Relaxed point defects in CsDyMgSe3 (Cmcm)

Each is one defect in a periodic cell, named by the atoms that it adds and removes. Nearby atoms may have rearranged, and its site needn't be the most stable one. Unless it was free, the lattice is the bulk crystal's, which may come from another functional.

Se in place of one Cs atom (Cs7Dy8Mg8Se25, charge +2, atomic moments summing to 0.7 μB), loosely relaxed in r2SCAN+rVV10:
48
Lattice="6.3319 7.8967 0 4.2213 0 11.0918 10.5532 -7.8967 0" pbc="T T T"
Dy 4.519 0.038 0.022
Dy 8.5 0.002 0
Se 10.533 -1.932 0.545
Se 14.763 -1.928 0.522
Se 6.426 -1.899 0.556
Se 8.904 5.683 1.027
Mg 14.655 -0.754 2.744
Mg 2.136 -0.216 2.688
Se 12.606 0.773 2.73
Se 16.738 0.806 2.732
Cs 8.22 -4.164 2.756
Cs 12.576 -4.119 2.778
Mg 6.419 -0.748 2.789
Mg 10.512 -0.699 2.761
Se 4.384 0.891 2.799
Se 8.465 0.85 2.781
Cs 6.269 3.767 2.799
Se 9.759 4.706 2.97
Se 8.718 5.928 4.706
Se 14.745 -1.951 4.952
Se 6.387 -1.871 5.036
Se 10.516 -1.902 4.984
Dy 12.592 -0.032 5.511
Dy 16.629 0.05 5.516
Dy 8.492 0.033 5.555
Dy 4.466 0.086 5.57
Se 12.643 -6.269 5.936
Se 10.562 1.89 6.109
Se 14.719 1.883 6.086
Se 6.395 1.941 6.274
Se 16.84 -0.917 8.22
Mg 18.923 0.555 8.211
Cs 12.705 4.104 8.236
Cs 10.54 -3.783 8.253
Cs 14.712 -3.818 8.316
Se 12.657 -0.86 8.294
Mg 14.737 0.624 8.29
Mg 10.611 0.676 8.31
Se 10.555 7.042 8.341
Se 8.497 -0.83 8.391
Mg 6.377 0.585 8.435
Cs 8.442 4.068 8.436
Se 12.546 -6.006 10.381
Se 10.638 1.948 10.512
Se 14.794 1.862 10.473
Se 6.331 1.552 10.781
Dy 20.794 0.119 11.036
Dy 16.788 -0.046 11.064

Se in place of one Cs atom (Cs7Dy8Mg8Se25, charge -2, atomic moments summing to 0.6 μB), loosely relaxed in r2SCAN+rVV10:
48
Lattice="6.3319 7.8967 0 4.2213 0 11.0918 10.5532 -7.8967 0" pbc="T T T"
Dy 12.622 0.014 0
Dy 10.559 -7.795 0.085
Se 6.314 -1.827 0.257
Se 8.381 6.093 0.403
Se 10.543 -1.915 0.549
Se 14.777 -1.841 0.554
Se 10.516 -7.023 2.776
Cs 8.234 -4.156 2.772
Cs 12.704 -4.169 2.762
Mg 6.099 -1.193 2.778
Mg 10.499 -0.703 2.764
Mg 14.763 -0.629 2.764
Se 8.24 0.51 2.761
Se 4.253 0.7 2.778
Se 12.595 0.785 2.762
Cs 6.621 3.682 2.763
Se 10.955 4.52 2.773
Mg 9.171 6.377 2.775
Se 10.532 -1.905 4.981
Se 14.781 -1.862 4.964
Se 8.401 6.086 5.153
Se 6.317 -1.811 5.298
Dy 8.416 0.025 5.537
Dy 12.628 0.007 5.517
Dy 16.89 0.07 5.454
Dy 4.209 0.07 5.578
Se 12.643 -5.93 6.146
Se 10.544 1.869 6.133
Se 14.73 1.901 6.117
Se 6.325 1.966 6.134
Cs 10.475 -3.767 8.296
Cs 14.771 -3.75 8.312
Se 12.661 -0.855 8.278
Se 8.415 -0.784 8.316
Se 16.874 -0.804 8.303
Mg 10.552 0.635 8.322
Mg 14.752 0.644 8.295
Mg 6.315 0.691 8.312
Mg 18.957 0.699 8.33
Cs 8.479 4.159 8.302
Se 4.186 -0.738 8.362
Cs 12.634 4.14 8.368
Se 12.607 -5.964 10.523
Se 10.561 1.931 10.487
Se 14.741 1.864 10.488
Se 6.34 1.979 10.487
Dy 12.642 -0.008 11.085
Dy 8.431 0.064 11.075

Se in place of one Dy atom (Cs8Dy7Mg8Se25, charge +1), relaxed in r2SCAN+rVV10:
48
Lattice="6.3319 7.8967 0 4.2213 0 11.0918 10.5532 -7.8967 0" pbc="T T T"
Se 10.554 -7.893 0.001
Dy 4.255 0.005 0
Se 14.897 -1.803 0.483
Se 8.325 6.1 0.507
Se 6.31 -1.89 0.583
Se 10.572 -1.884 0.564
Se 10.557 -7.034 2.593
Mg 2.105 -0.624 2.749
Mg 14.79 -0.626 2.731
Cs 8.432 -4.104 2.779
Cs 12.669 -4.109 2.825
Mg 6.33 -0.669 2.794
Mg 10.548 -0.662 2.775
Se 4.228 0.84 2.786
Se 8.435 0.818 2.772
Se 12.66 0.823 2.752
Cs 6.349 3.775 2.781
Cs 10.552 3.765 2.823
Se 14.787 -1.876 4.921
Se 6.309 -1.86 5.021
Se 10.549 -1.878 4.976
Se 8.461 6.041 4.957
Dy 4.227 0.041 5.533
Dy 12.665 -0.005 5.528
Dy 8.444 0.005 5.557
Dy 16.884 -0.044 5.558
Se 12.645 -6.04 6.123
Se 10.563 1.877 6.107
Se 14.803 1.859 6.061
Se 6.323 1.877 6.161
Cs 10.557 -3.762 8.259
Cs 14.762 -3.777 8.305
Se 8.449 -0.818 8.333
Se 12.676 -0.817 8.311
Se 16.884 -0.835 8.302
Mg 19.008 0.631 8.334
Mg 10.563 0.664 8.31
Mg 14.779 0.672 8.29
Cs 8.446 4.111 8.254
Cs 12.676 4.11 8.305
Mg 6.318 0.633 8.356
Se 10.553 7.042 8.478
Se 10.541 1.891 10.518
Se 14.8 1.891 10.5
Se 12.782 -6.092 10.575
Se 6.22 1.819 10.597
Dy 12.663 0.001 11.088
Dy 16.854 0.006 11.086

Se in place of one Dy atom (Cs8Dy7Mg8Se25, charge -1), loosely relaxed in r2SCAN+rVV10:
48
Lattice="6.3319 7.8967 0 4.2213 0 11.0918 10.5532 -7.8967 0" pbc="T T T"
Dy 12.711 0.014 0.047
Se 6.336 7.883 0.002
Se 6.305 -1.862 0.525
Se 8.317 6.091 0.475
Se 10.579 -1.851 0.613
Se 14.92 -1.765 0.607
Mg 1.855 -0.371 2.589
Cs 8.404 -4.016 2.75
Mg 6.3 -0.578 2.701
Mg 14.997 -0.364 2.749
Se 4.179 0.891 2.658
Se 8.434 0.878 2.748
Cs 12.764 -3.98 2.847
Mg 10.567 -0.584 2.799
Se 12.682 0.897 2.799
Cs 6.312 3.805 2.772
Cs 10.51 3.851 2.77
Se 10.566 -6.628 3.19
Se 8.349 6.088 4.721
Se 6.36 -1.883 4.825
Se 14.824 -1.784 4.92
Se 10.567 -1.847 4.977
Dy 4.162 -0.049 5.436
Dy 8.388 -0.011 5.539
Dy 12.72 0.015 5.541
Dy 16.949 0.059 5.646
Se 10.542 1.851 6.104
Se 6.289 1.795 6.165
Se 14.748 1.887 6.259
Se 12.76 -6.075 6.36
Se 10.542 6.639 7.894
Cs 8.348 3.987 8.235
Cs 10.597 -3.846 8.315
Cs 14.802 -3.805 8.331
Se 8.427 -0.894 8.281
Se 12.677 -0.874 8.333
Mg 6.115 0.371 8.332
Mg 10.543 0.587 8.281
Cs 12.701 4.027 8.334
Se 16.933 -0.887 8.423
Mg 14.811 0.581 8.382
Mg 19.253 0.381 8.487
Se 6.192 1.763 10.476
Se 10.534 1.85 10.469
Se 12.799 -6.103 10.615
Se 14.806 1.865 10.558
Dy 8.398 -0.009 11.034
Dy 12.666 0 11.087

Se in place of one Dy atom (Cs8Dy7Mg8Se25, charge -3), loosely relaxed in r2SCAN+rVV10:
48
Lattice="6.3319 7.8967 0 4.2213 0 11.0918 10.5532 -7.8967 0" pbc="T T T"
Dy 12.806 -0.09 0.011
Se 13.85 -2.755 0.445
Se 15.512 -1.069 0.36
Se 6.404 -1.794 0.55
Se 10.438 -1.815 0.634
Se 8.764 5.891 0.58
Cs 6.288 3.94 2.418
Mg 2.022 -0.51 2.536
Cs 8.458 -4.089 2.57
Mg 6.352 -0.541 2.721
Mg 14.985 -0.416 2.739
Se 4.249 0.922 2.745
Cs 10.662 3.85 2.72
Mg 10.549 -0.561 2.779
Se 12.713 0.836 2.776
Se 8.455 0.978 2.777
Se 10.655 -6.807 2.989
Cs 12.672 -4.133 3.358
Se 8.447 6.071 4.782
Se 6.428 -1.845 4.871
Se 14.875 -1.781 4.897
Se 10.554 -1.779 4.982
Dy 4.228 -0.036 5.519
Dy 12.752 0.042 5.532
Dy 8.416 0.096 5.551
Dy 17.028 0.064 5.574
Se 10.623 1.919 6.098
Se 6.316 1.868 6.172
Se 14.808 1.909 6.173
Se 12.784 -6.066 6.342
Se 10.611 6.877 8.104
Cs 8.436 4.065 8.216
Cs 10.529 -3.746 8.259
Se 16.966 -0.863 8.323
Se 8.477 -0.799 8.258
Se 12.724 -0.832 8.287
Mg 10.599 0.647 8.278
Mg 14.875 0.626 8.343
Mg 6.214 0.565 8.433
Cs 12.75 4.139 8.423
Mg 19.228 0.562 8.616
Cs 14.839 -3.837 8.652
Se 12.331 -5.732 10.441
Se 10.612 1.935 10.424
Se 6.456 1.898 10.498
Se 14.823 1.864 10.518
Dy 8.401 0.047 11.059
Dy 12.689 0.083 11.077

Se in place of one Dy atom (Cs8Dy7Mg8Se25, charge -5), loosely relaxed in r2SCAN+rVV10:
48
Lattice="6.3319 7.8967 0 4.2213 0 11.0918 10.5532 -7.8967 0" pbc="T T T"
Se 9.336 5.575 0.501
Se 6.557 -1.792 0.571
Se 10.27 -1.764 0.639
Se 6.168 6.708 0.562
Se 13.63 -2.421 0.743
Mg 1.704 -0.513 2.046
Mg 15.053 -0.633 2.284
Cs 6.279 3.892 2.428
Se 4.215 0.895 2.642
Cs 8.386 -4.034 2.675
Mg 6.357 -0.483 2.698
Se 12.705 0.886 2.715
Mg 10.556 -0.517 2.77
Se 8.463 1.037 2.761
Se 10.516 -6.581 3.026
Cs 10.719 3.852 2.976
Cs 12.733 -4.129 3.405
Se 8.381 6.208 4.554
Se 14.853 -1.685 4.795
Se 6.424 -1.756 4.86
Se 10.543 -1.725 4.977
Dy 4.135 0.035 5.41
Dy 12.787 0.088 5.418
Dy 16.965 0.137 5.422
Dy 8.399 0.184 5.536
Se 10.605 1.981 6.112
Se 6.286 1.91 6.236
Se 14.742 2.002 6.196
Se 12.747 -6.017 6.411
Se 10.545 6.84 7.964
Se 12.707 -0.856 8.237
Se 8.511 -0.836 8.181
Mg 10.609 0.639 8.221
Se 16.882 -0.876 8.261
Mg 14.819 0.624 8.279
Cs 10.544 -3.771 8.425
Mg 6.191 0.465 8.424
Cs 12.683 4.189 8.472
Mg 19.171 0.475 8.584
Cs 8.425 4.169 8.744
Cs 14.88 -3.91 8.923
Se 10.609 1.913 10.38
Se 12.366 -5.958 10.538
Se 6.515 1.72 10.525
Se 14.769 1.879 10.456
Dy 8.524 -0.09 11.016
Dy 12.671 0.136 11.035
Dy 16.829 -0.102 11.058

Se in place of one Dy atom (Cs8Dy7Mg8Se25, charge -2, atomic moments summing to 0.6 μB), loosely relaxed in r2SCAN+rVV10:
48
Lattice="6.3319 7.8967 0 4.2213 0 11.0918 10.5532 -7.8967 0" pbc="T T T"
Dy 4.258 0.058 0.003
Se 13.876 -3.029 0.175
Se 15.394 -1.185 0.328
Se 8.686 6.022 0.533
Se 6.408 -1.817 0.573
Se 10.435 -1.879 0.669
Cs 6.321 3.934 2.46
Mg 2.046 -0.456 2.562
Cs 8.411 -4.093 2.746
Mg 14.983 -0.38 2.728
Cs 10.614 3.849 2.693
Mg 6.359 -0.558 2.756
Mg 10.53 -0.606 2.821
Se 12.68 0.795 2.751
Se 4.283 0.944 2.763
Se 8.464 0.942 2.781
Se 10.645 -6.772 2.922
Cs 12.698 -4.089 3.285
Se 8.461 6.12 4.781
Se 6.389 -1.835 4.913
Se 14.89 -1.764 4.873
Se 10.547 -1.818 5.03
Dy 12.741 0.015 5.519
Dy 17.01 0.124 5.533
Dy 4.234 0.019 5.561
Dy 8.419 0.072 5.575
Se 10.635 1.894 6.071
Se 6.343 1.901 6.169
Se 14.78 1.926 6.167
Se 12.756 -5.989 6.363
Cs 8.514 4.148 7.935
Se 10.64 6.979 8.184
Se 12.718 -0.859 8.297
Se 8.491 -0.78 8.3
Se 16.927 -0.846 8.282
Mg 14.828 0.635 8.316
Mg 10.618 0.661 8.274
Cs 10.552 -3.768 8.382
Cs 12.732 4.179 8.419
Mg 6.276 0.651 8.452
Cs 14.845 -3.824 8.627
Mg 19.169 0.554 8.557
Se 10.655 1.929 10.437
Se 14.822 1.826 10.525
Se 12.429 -5.934 10.601
Se 6.544 2.024 10.565
Dy 16.911 -0.172 11.067
Dy 12.687 0.05 11.087

Se in place of one Dy atom (Cs8Dy7Mg8Se25, charge -4, atomic moments summing to 0.7 μB), loosely relaxed in r2SCAN+rVV10:
48
Lattice="6.3319 7.8967 0 4.2213 0 11.0918 10.5532 -7.8967 0" pbc="T T T"
Se 9.289 5.705 0.5
Se 13.842 -2.165 0.638
Se 6.501 -1.81 0.55
Se 10.374 -1.8 0.587
Se 6.285 6.063 0.692
Mg 1.707 -0.623 2.177
Mg 15.145 -0.651 2.286
Cs 8.406 -4.049 2.642
Mg 10.577 -0.561 2.748
Mg 6.335 -0.539 2.706
Se 4.2 0.875 2.69
Se 12.687 0.91 2.717
Se 8.467 0.95 2.753
Se 10.529 -6.693 2.892
Cs 10.66 3.836 2.943
Cs 12.687 -4.112 3.124
Cs 6.303 3.704 3.089
Se 8.386 6.193 4.659
Se 14.828 -1.695 4.792
Se 6.389 -1.791 4.881
Se 10.554 -1.763 4.959
Dy 12.759 0.096 5.407
Dy 16.93 0.149 5.413
Dy 4.147 0.036 5.455
Dy 8.412 0.115 5.545
Se 10.58 1.96 6.102
Se 14.738 2.02 6.143
Se 6.312 1.895 6.246
Se 12.717 -5.961 6.287
Se 10.519 6.929 8.056
Se 8.496 -0.807 8.224
Se 12.699 -0.836 8.228
Se 16.86 -0.797 8.241
Mg 10.602 0.663 8.243
Mg 14.779 0.68 8.253
Cs 10.54 -3.749 8.4
Mg 6.2 0.521 8.455
Mg 19.108 0.568 8.479
Cs 12.643 4.227 8.453
Cs 14.852 -3.841 8.666
Cs 8.45 4.176 8.71
Se 10.635 1.922 10.42
Se 14.708 1.942 10.437
Se 12.482 -5.957 10.533
Se 6.446 1.807 10.559
Dy 8.514 0.065 11.041
Dy 12.672 0.084 11.038
Dy 16.814 0.095 11.035

Se in place of one Mg atom (Cs8Dy8Mg7Se25, charge +2), relaxed in r2SCAN+rVV10:
48
Lattice="6.3319 7.8967 0 4.2213 0 11.0918 10.5532 -7.8967 0" pbc="T T T"
Se 6.342 -1.897 0.532
Se 14.76 -1.896 0.544
Se 8.448 5.985 0.56
Se 10.564 -1.82 0.851
Se 10.564 -7.088 2.784
Cs 12.733 -4.207 2.755
Cs 8.456 -4.118 2.774
Mg 6.219 -0.795 2.772
Mg 14.884 -0.774 2.775
Mg 2.107 -0.693 2.772
Se 10.56 -0.401 2.772
Se 4.214 0.788 2.762
Se 8.2 0.86 2.758
Se 12.898 0.875 2.789
Cs 10.519 3.749 2.781
Cs 6.292 3.801 2.758
Se 10.58 -1.82 4.689
Se 6.344 -1.922 4.999
Se 14.754 -1.877 5.016
Se 8.426 5.989 4.983
Dy 4.185 -0.041 5.545
Dy 16.921 -0.012 5.558
Dy 8.299 0.071 5.569
Dy 12.818 0.119 5.599
Se 10.551 1.817 6.015
Se 12.653 -6.025 6.11
Se 6.289 1.885 6.101
Se 14.837 1.927 6.184
Cs 14.781 -3.799 8.151
Se 8.444 -0.843 8.262
Se 12.666 -0.826 8.318
Mg 6.311 0.656 8.315
Mg 10.524 0.668 8.26
Mg 19.027 0.663 8.314
Cs 8.435 4.121 8.296
Cs 12.644 4.122 8.328
Se 10.554 7.054 8.317
Se 16.889 -0.827 8.377
Mg 14.8 0.67 8.382
Cs 10.543 -3.809 8.507
Se 12.736 -5.983 10.522
Se 6.331 1.88 10.509
Se 10.502 1.899 10.47
Se 14.773 1.813 10.634
Dy 12.512 0.094 11.046
Dy 4.268 -0.029 11.088
Dy 8.399 -0.015 11.076
Dy 17.041 0.089 11.066

Se in place of one Mg atom (Cs8Dy8Mg7Se25, charge -2), relaxed in r2SCAN+rVV10:
48
Lattice="6.3319 7.8967 0 4.2213 0 11.0918 10.5532 -7.8967 0" pbc="T T T"
Dy 8.506 0.05 0.069
Dy 12.573 0.032 0.123
Se 10.546 -1.822 0.38
Se 14.784 -1.821 0.542
Se 6.297 -1.806 0.597
Se 8.454 6.028 0.552
Cs 12.661 -4.064 2.555
Cs 8.513 -4.018 2.569
Se 10.608 -7.027 2.744
Mg 14.791 -0.545 2.74
Se 8.267 1.045 2.695
Se 12.849 1.042 2.709
Cs 6.27 3.85 2.722
Mg 2.115 -0.657 2.755
Mg 6.309 -0.522 2.751
Se 4.16 0.887 2.753
Cs 10.562 3.741 2.765
Se 10.593 -1.476 3.687
Se 6.337 -1.871 4.889
Se 14.761 -1.88 4.891
Se 8.445 6.024 4.952
Dy 8.587 -0.091 5.295
Dy 12.523 -0.104 5.354
Dy 4.239 0.025 5.515
Dy 16.853 0.027 5.544
Se 10.512 -2.102 5.962
Se 12.669 -6.011 6.107
Se 6.373 1.844 6.059
Se 14.736 1.826 6.07
Se 10.534 1.851 6.05
Mg 10.55 0.589 8.245
Cs 8.431 4.111 8.248
Cs 12.696 4.09 8.169
Cs 14.754 -3.718 8.252
Se 8.397 -0.828 8.344
Se 12.697 -0.775 8.341
Se 16.891 -0.809 8.292
Mg 18.997 0.632 8.294
Mg 6.35 0.655 8.255
Mg 14.767 0.667 8.305
Se 10.567 7.05 8.286
Cs 10.609 -3.833 8.799
Se 6.305 1.917 10.448
Se 10.525 1.915 10.416
Se 12.726 -6.044 10.482
Se 14.774 1.95 10.496
Dy 8.446 0.057 11.033
Dy 4.246 0.002 11.067

Se in place of one Mg atom (Cs8Dy8Mg7Se25, charge -4), loosely relaxed in r2SCAN+rVV10:
48
Lattice="6.3319 7.8967 0 4.2213 0 11.0918 10.5532 -7.8967 0" pbc="T T T"
Dy 8.688 -0.133 0.334
Dy 12.374 -0.048 0.536
Se 14.728 -1.781 0.634
Se 8.423 6.014 0.56
Se 6.313 -1.862 0.674
Se 7.899 1.282 2.696
Cs 6.112 4.003 2.692
Se 10.705 -6.978 2.765
Cs 12.515 -3.878 2.753
Cs 8.797 -3.759 2.765
Mg 2.128 -0.676 2.759
Se 10.587 -0.554 2.782
Mg 6.175 -0.504 2.765
Mg 14.894 -0.433 2.772
Se 4.077 0.942 2.766
Cs 10.557 3.637 2.775
Se 13.226 1.387 2.861
Se 6.334 -1.847 4.886
Se 14.752 -1.839 4.853
Se 8.463 5.997 4.946
Dy 8.741 -0.114 5.032
Dy 12.427 -0.096 5.22
Dy 4.236 0.023 5.54
Dy 16.843 0.021 5.612
Se 10.546 -2.154 5.664
Se 12.664 -6.057 6.149
Se 6.365 1.817 6.083
Se 10.501 1.871 6.088
Se 14.776 1.795 6.222
Cs 14.725 -3.797 7.981
Mg 10.554 0.491 8.231
Mg 6.375 0.588 8.25
Cs 12.709 4 8.212
Se 16.943 -0.918 8.259
Se 12.664 -0.831 8.308
Cs 8.433 4.055 8.298
Se 10.558 7.012 8.313
Se 8.393 -0.908 8.355
Mg 14.784 0.481 8.411
Mg 18.953 0.59 8.371
Cs 10.616 -3.819 8.681
Se 10.557 1.829 10.409
Se 6.323 1.882 10.44
Se 12.659 -6.074 10.535
Se 14.773 1.866 10.554
Se 14.817 -2.127 10.975
Dy 8.479 0.024 11.012
Dy 14.769 -7.838 11.079

Se in place of one Mg atom (Cs8Dy8Mg7Se25, charge +1, atomic moments summing to 0.6 μB), relaxed in r2SCAN+rVV10:
48
Lattice="6.3319 7.8967 0 4.2213 0 11.0918 10.5532 -7.8967 0" pbc="T T T"
Dy 0.023 -0.004 0.01
Dy 4.21 -0.001 0.001
Dy 12.73 0.091 0.045
Se 10.567 -1.946 0.525
Se 6.356 -1.875 0.563
Se 14.766 -1.86 0.571
Se 8.458 6.013 0.564
Se 10.592 -7.065 2.783
Cs 8.465 -4.146 2.774
Cs 12.719 -4.14 2.761
Se 10.236 -0.919 2.776
Mg 2.126 -0.671 2.777
Mg 6.291 -0.698 2.771
Mg 14.815 -0.644 2.773
Se 4.23 0.826 2.775
Se 8.351 0.901 2.759
Se 12.776 0.913 2.774
Cs 6.301 3.838 2.761
Cs 10.573 3.767 2.769
Se 6.366 -1.883 4.975
Se 10.592 -1.945 5.019
Se 14.763 -1.854 4.979
Se 8.45 6.007 4.985
Dy 12.733 0.113 5.496
Dy 4.21 -0.024 5.554
Dy 16.903 -0.007 5.559
Dy 8.372 0.053 5.591
Se 12.669 -6.033 6.119
Se 6.325 1.886 6.114
Se 10.536 1.871 6.077
Se 14.816 1.917 6.144
Cs 14.777 -3.784 8.181
Se 8.451 -0.835 8.3
Se 12.662 -0.819 8.29
Mg 19.01 0.648 8.329
Mg 6.323 0.657 8.327
Mg 10.546 0.673 8.287
Mg 14.791 0.663 8.33
Cs 8.437 4.137 8.341
Cs 12.661 4.123 8.305
Se 10.562 7.057 8.324
Se 16.885 -0.823 8.361
Cs 10.564 -3.8 8.451
Se 12.711 -5.989 10.517
Se 6.343 1.881 10.519
Se 10.541 1.897 10.499
Se 14.757 1.86 10.551
Dy 12.592 0.054 11.019

Se in place of one Mg atom (Cs8Dy8Mg7Se25, charge -1, atomic moments summing to 0.6 μB), loosely relaxed in r2SCAN+rVV10:
48
Lattice="6.3319 7.8967 0 4.2213 0 11.0918 10.5532 -7.8967 0" pbc="T T T"
Dy 8.446 0.111 0.086
Dy 12.618 0.065 0.091
Se 14.767 -1.828 0.525
Se 8.449 6.027 0.545
Se 6.309 -1.803 0.586
Se 10.534 -1.791 0.578
Cs 12.689 -4.107 2.604
Se 10.584 -7.035 2.749
Cs 8.469 -4.049 2.655
Mg 2.108 -0.654 2.749
Mg 14.787 -0.58 2.725
Se 4.162 0.878 2.749
Se 12.802 1.009 2.722
Se 8.262 1.053 2.707
Cs 6.272 3.849 2.711
Mg 6.301 -0.536 2.752
Cs 10.548 3.763 2.761
Se 10.674 -1.361 3.577
Se 6.345 -1.878 4.892
Se 14.766 -1.884 4.894
Se 8.443 6.02 4.949
Dy 8.557 -0.068 5.311
Dy 12.622 -0.053 5.4
Dy 4.235 0.019 5.513
Dy 16.871 0.007 5.538
Se 10.519 -2.173 5.787
Se 12.654 -6.024 6.11
Se 6.381 1.843 6.053
Se 10.565 1.832 6.058
Se 14.748 1.841 6.076
Cs 14.762 -3.769 8.193
Cs 8.439 4.111 8.244
Cs 12.682 4.114 8.187
Se 8.423 -0.828 8.313
Se 16.866 -0.824 8.325
Mg 6.357 0.65 8.252
Mg 10.56 0.604 8.268
Mg 18.987 0.628 8.304
Mg 14.757 0.667 8.303
Se 10.563 7.058 8.283
Se 12.696 -0.815 8.353
Cs 10.584 -3.821 8.745
Se 6.309 1.915 10.444
Se 10.522 1.929 10.426
Se 12.713 -6.019 10.489
Se 14.767 1.937 10.491
Dy 8.435 0.047 11.033
Dy 4.246 0.004 11.059

Se in place of one Mg atom (Cs8Dy8Mg7Se25, charge -3, atomic moments summing to 0.6 μB), loosely relaxed in r2SCAN+rVV10:
48
Lattice="6.3319 7.8967 0 4.2213 0 11.0918 10.5532 -7.8967 0" pbc="T T T"
Dy 8.467 -0.014 0.007
Se 10.482 -1.926 0.076
Dy 12.474 0 0.327
Se 6.253 -1.846 0.598
Se 14.729 -1.822 0.635
Se 8.407 6.014 0.556
Cs 8.719 -3.804 2.644
Se 8.175 1.068 2.614
Mg 6.255 -0.516 2.725
Se 4.127 0.905 2.74
Cs 6.234 3.861 2.737
Se 10.65 -7.001 2.761
Cs 12.605 -3.998 2.81
Mg 2.113 -0.663 2.755
Mg 14.823 -0.473 2.781
Se 13.076 1.31 2.763
Cs 10.555 3.72 2.767
Se 10.817 -1.016 3.364
Se 6.345 -1.866 4.854
Se 14.8 -1.845 4.899
Se 8.462 6.018 4.951
Dy 8.711 -0.14 5.149
Dy 12.515 -0.068 5.338
Dy 4.258 0.017 5.511
Dy 16.864 0.032 5.591
Se 10.535 -2.133 5.888
Se 6.377 1.836 6.037
Se 12.691 -6.034 6.128
Se 10.502 1.894 6.052
Se 14.793 1.841 6.161
Cs 14.723 -3.749 8.117
Mg 10.489 0.519 8.174
Mg 6.337 0.645 8.234
Cs 12.689 4.046 8.168
Se 8.346 -0.875 8.322
Se 16.926 -0.848 8.305
Se 12.674 -0.749 8.276
Mg 18.986 0.616 8.331
Cs 8.409 4.097 8.26
Se 10.558 7.025 8.291
Mg 14.807 0.599 8.368
Cs 10.6 -3.853 8.764
Se 6.279 1.901 10.443
Se 10.486 1.863 10.354
Se 12.666 -6.07 10.515
Se 14.755 1.918 10.547
Dy 8.412 0.024 10.997
Dy 14.754 -7.877 11.079

Cs in place of one Se atom (Cs9Dy8Mg8Se23, charge +1), loosely relaxed in r2SCAN+rVV10:
48
Lattice="6.3319 7.8967 0 4.2213 0 11.0918 10.5532 -7.8967 0" pbc="T T T"
Dy 4.245 -0.067 0.038
Dy 6.341 7.831 0.015
Dy 8.395 0.243 0.107
Dy 12.665 0.261 0.097
Se 6.481 -1.846 0.618
Se 14.623 -1.804 0.575
Se 8.43 5.993 0.61
Mg 10.562 -0.644 2.556
Mg 14.731 -0.513 2.732
Cs 6.294 3.794 2.726
Se 10.563 -7.021 2.777
Mg 2.087 -0.663 2.812
Mg 6.385 -0.638 2.834
Se 4.223 0.778 2.809
Se 12.665 0.995 2.85
Cs 10.547 3.829 2.821
Se 8.419 0.942 2.863
Cs 12.763 -4.157 3.08
Cs 8.41 -4.105 3.163
Se 10.607 -1.815 4.918
Se 14.746 -1.773 4.876
Se 6.362 -1.884 5.031
Se 8.388 5.987 5.009
Dy 8.513 0.01 5.546
Dy 4.224 -0.094 5.564
Dy 16.853 -0.015 5.575
Dy 12.621 0.077 5.55
Se 12.622 -6.114 6.14
Se 6.342 1.805 6.099
Se 10.562 1.906 6.208
Se 14.791 1.876 6.197
Cs 14.755 -3.835 7.475
Cs 10.544 -3.738 8.297
Mg 6.34 0.623 8.323
Mg 18.973 0.563 8.349
Cs 8.428 4.109 8.319
Cs 12.661 4.136 8.342
Se 16.814 -0.869 8.441
Se 8.459 -0.845 8.352
Se 12.709 -0.84 8.444
Mg 10.567 0.627 8.378
Mg 14.763 0.679 8.394
Se 10.551 7.023 8.351
Se 12.708 -5.987 10.495
Se 14.767 2.008 10.539
Se 6.36 1.81 10.552
Se 10.488 1.927 10.557
Cs 14.845 -3.313 10.949

Cs in place of one Se atom (Cs9Dy8Mg8Se23, charge +3), relaxed in r2SCAN+rVV10:
48
Lattice="6.3319 7.8967 0 4.2213 0 11.0918 10.5532 -7.8967 0" pbc="T T T"
Dy 0.08 -0.02 0.003
Dy 4.147 -0.048 0.007
Dy 13.042 0.421 0.02
Cs 10.793 -3.016 0.165
Se 6.385 -1.901 0.541
Se 14.655 -1.781 0.55
Se 8.409 5.994 0.574
Cs 6.281 3.791 2.735
Se 10.57 -7.029 2.789
Mg 6.274 -0.793 2.804
Mg 2.074 -0.682 2.804
Mg 14.825 -0.635 2.781
Se 4.217 0.738 2.77
Se 8.26 0.846 2.76
Se 12.815 0.97 2.804
Cs 10.484 3.842 2.787
Cs 12.859 -4.229 3.131
Mg 10.56 0.007 3.081
Cs 8.445 -4.147 3.28
Se 10.62 -1.83 4.76
Se 6.287 -1.977 5.015
Se 14.795 -1.841 4.953
Se 8.383 5.986 5
Dy 4.202 -0.101 5.543
Dy 8.357 -0.105 5.574
Dy 12.734 -0.011 5.642
Dy 16.891 -0.013 5.596
Se 6.327 1.793 6.027
Se 10.529 1.78 5.977
Se 12.65 -6.083 6.107
Se 14.787 1.836 6.307
Cs 14.821 -3.848 7.675
Cs 8.426 4.133 8.141
Mg 10.463 0.653 8.236
Cs 10.528 -3.757 8.263
Se 8.402 -0.869 8.311
Mg 19.075 0.636 8.303
Mg 6.316 0.673 8.285
Cs 12.615 4.099 8.292
Se 10.577 7.037 8.34
Se 12.626 -0.848 8.425
Se 16.925 -0.816 8.489
Mg 14.78 0.576 8.484
Se 12.889 -5.787 10.403
Se 10.346 2.005 10.399
Se 6.342 1.899 10.505
Se 14.737 1.534 10.842
Dy 12.256 0.271 11.077
